Relaxed surfaces of ZnTiNb2O8 (P-4m2)

Miller indices refer to the conventional cell with roughly a = 3.8 Å, c = 10.2 Å. A slab's termination, or an adsorbate's site, needn't be the most stable one. Unless it was free, the lattice is the bulk crystal's, which may come from another functional.

A (101) slab (6 Nb, 24 O, 3 Ti and 3 Zn atoms), relaxed in r2SCAN with the first 12 atoms held:
36
Lattice="3.8401 0 0 0 10.9546 0 0 0 24.4988" pbc="T T F"
O 0 5.957 10.986
O 1.92 0.904 11.145
Ti 1.92 2.785 11.849
Zn 0 8.262 11.849
O 0 3.146 11.985
O 1.92 8.911 12.092
O 1.92 4.666 12.554
Nb 0 5.175 12.744
O 0 10.568 12.712
Nb 1.92 10.676 12.753
O 0 6.94 13.405
O 1.92 1.75 13.512
O 0 7.681 7.499
O 1.92 2.376 7.618
O 0 4.514 8.235
O 1.92 10.296 8.286
Ti 1.92 4.049 8.436
Zn 0 9.491 8.365
O 1.92 6.024 8.85
Nb 0 6.617 8.943
Nb 1.92 1.083 9.016
O 0 0.953 9.215
O 0 8.286 9.931
O 1.92 3.171 9.985
O 0 4.394 14.574
O 1.92 10.496 14.794
Zn 0 7.156 15.424
Ti 1.92 1.503 15.514
O 0 1.884 15.653
O 1.92 7.818 15.713
Nb 0 3.969 16.298
Nb 1.92 9.591 16.449
O 1.92 3.38 16.541
O 0 5.676 16.845
O 0 9.33 16.898
O 1.92 0.478 17.056

A (112) slab (10 Nb, 40 O, 5 Ti and 5 Zn atoms), relaxed in r2SCAN with the first 20 atoms held:
60
Lattice="5.4307 0 0 0 11.6081 0 0 0 26.683" pbc="T T F"
O 1.358 6.55 11.817
O 2.715 3.768 11.881
O 1.358 1.017 11.961
O 2.715 9.973 12.093
O 0 4.351 12.19
O 4.073 1.699 12.322
O 0 10.555 12.402
O 4.073 7.774 12.466
Ti 0 0.723 13.342
Nb 4.073 3.613 13.336
Zn 0 6.527 13.342
Nb 4.073 9.44 13.347
O 4.073 5.279 14.217
O 0 2.498 14.281
O 4.073 11.354 14.361
O 0 8.703 14.493
O 2.715 3.081 14.59
O 1.358 0.429 14.722
O 2.715 9.285 14.802
O 1.358 6.504 14.866
O 4.273 4.344 7.543
O 5.152 7.153 7.477
O 5.266 1.632 7.674
O 4.274 10.386 7.81
Nb 4.151 6.051 8.498
Zn 5.066 8.805 8.576
Nb 4.213 0.368 8.656
Ti 5.141 3.189 8.672
O 2.398 5.515 9.42
O 3.734 7.704 9.524
O 3.832 2.398 9.585
O 5.227 5.102 9.717
O 2.567 0.249 9.855
O 1.234 2.974 9.95
O 1.072 9.209 9.908
O 5.325 0.004 9.987
Nb 1.387 4.904 10.864
Nb 1.382 10.687 10.932
Ti 2.572 2.018 10.996
Zn 2.668 7.738 11.05
Zn 2.668 5.316 15.633
Ti 2.572 11.035 15.687
Nb 1.382 2.367 15.751
Nb 1.387 8.15 15.819
O 5.325 1.441 16.696
O 1.234 10.079 16.733
O 2.567 1.196 16.828
O 1.072 3.844 16.775
O 5.227 7.951 16.966
O 3.832 10.655 17.098
O 3.734 5.35 17.16
O 2.398 7.539 17.263
Nb 4.213 1.077 18.027
Ti 5.141 9.864 18.011
Zn 5.066 4.248 18.107
Nb 4.151 7.002 18.185
O 4.274 2.667 18.873
O 5.266 11.421 19.009
O 4.273 8.709 19.14
O 5.152 5.9 19.206

A (100) slab (6 Nb, 24 O, 3 Ti and 3 Zn atoms), relaxed in r2SCAN with the first 12 atoms held:
36
Lattice="3.8401 0 0 0 10.2594 0 0 0 24.3803" pbc="T T F"
Zn 0 0 11.23
O 1.92 0.693 11.23
O 0 2.462 11.23
Nb 1.92 2.578 11.23
O 1.92 4.744 11.23
O 0 7.798 11.23
O 1.92 3.121 13.15
Ti 1.92 5.13 13.15
O 0 5.516 13.15
O 1.92 7.138 13.15
Nb 0 7.682 13.15
O 0 9.567 13.15
O 0 2.689 6.929
O 1.92 0.819 7.324
O 0 8.293 7.342
Nb 1.92 2.767 7.422
O 1.92 4.703 7.494
Zn 0 0.054 7.554
Nb 0 7.777 9.057
O 1.92 7.192 9.173
O 1.92 2.995 9.284
Ti 1.92 5.248 9.255
O 0 5.603 9.279
O 0 9.659 9.433
Zn 0 0.083 15.026
O 0 2.538 15.038
O 1.92 0.733 15.14
O 1.92 4.87 15.109
Nb 1.92 2.609 15.152
O 0 7.461 15.168
Ti 1.92 5.043 16.879
Nb 0 7.671 16.941
O 0 9.456 16.893
O 1.92 3.253 17.01
O 0 5.462 17.252
O 1.92 7.208 17.397

A (201) slab (12 Nb, 48 O, 6 Ti and 6 Zn atoms), relaxed in r2SCAN with the first 29 atoms held:
72
Lattice="3.8401 0 0 0 20.8751 0 0 0 26.4291" pbc="T T F"
O 1.92 16.748 11.043
Nb 0 17.282 11.143
O 0 6.958 11.165
O 0 19.134 11.49
Zn 0 9.378 11.617
O 1.92 10.059 11.745
O 0 11.798 12.07
Nb 1.92 11.911 12.092
O 1.92 2.008 12.192
O 1.92 14.041 12.49
Ti 1.92 3.983 12.561
O 0 4.362 12.632
O 1.92 5.957 12.931
Nb 0 6.491 13.031
O 0 17.042 13.052
O 0 8.344 13.377
Zn 0 19.462 13.505
O 1.92 20.143 13.632
O 0 1.007 13.958
Nb 1.92 1.121 13.979
O 1.92 12.092 14.079
O 1.92 3.25 14.377
Ti 1.92 14.067 14.448
O 0 14.446 14.519
O 1.92 16.041 14.818
O 0 6.252 14.939
Nb 0 16.576 14.918
O 0 18.428 15.265
Zn 0 8.672 15.392
O 0 8.112 7.44
O 1.92 10.866 7.928
O 0 12.776 7.871
Zn 0 10.06 8.024
Nb 1.92 12.762 8.366
O 1.92 2.842 8.475
O 0 5.066 8.715
O 1.92 14.657 8.774
Ti 1.92 4.64 8.999
O 1.92 6.663 9.028
Nb 0 7.277 9.026
O 0 17.946 9.417
O 1.92 20.818 9.54
O 0 9.074 9.736
Zn 0 19.88 9.668
Nb 1.92 1.759 10.034
O 1.92 12.666 10.246
O 0 1.723 10.289
Ti 1.92 14.852 10.597
O 1.92 4.052 10.676
O 0 15.125 10.751
O 1.92 9.349 15.642
O 0 11.187 15.83
Nb 1.92 11.201 15.943
O 1.92 1.275 16.019
Ti 1.92 3.329 16.348
O 1.92 13.471 16.326
O 0 3.732 16.417
Nb 0 5.872 16.706
O 0 15.993 16.837
O 1.92 5.325 16.984
O 0 7.571 17.218
Zn 0 18.987 17.262
O 1.92 19.675 17.406
Nb 1.92 0.694 17.812
O 1.92 11.531 17.892
O 1.92 2.598 18.077
Ti 1.92 13.308 18.088
O 0 0.496 18.298
O 0 13.689 18.536
Nb 0 15.911 18.622
O 0 17.691 18.844
O 1.92 15.399 19
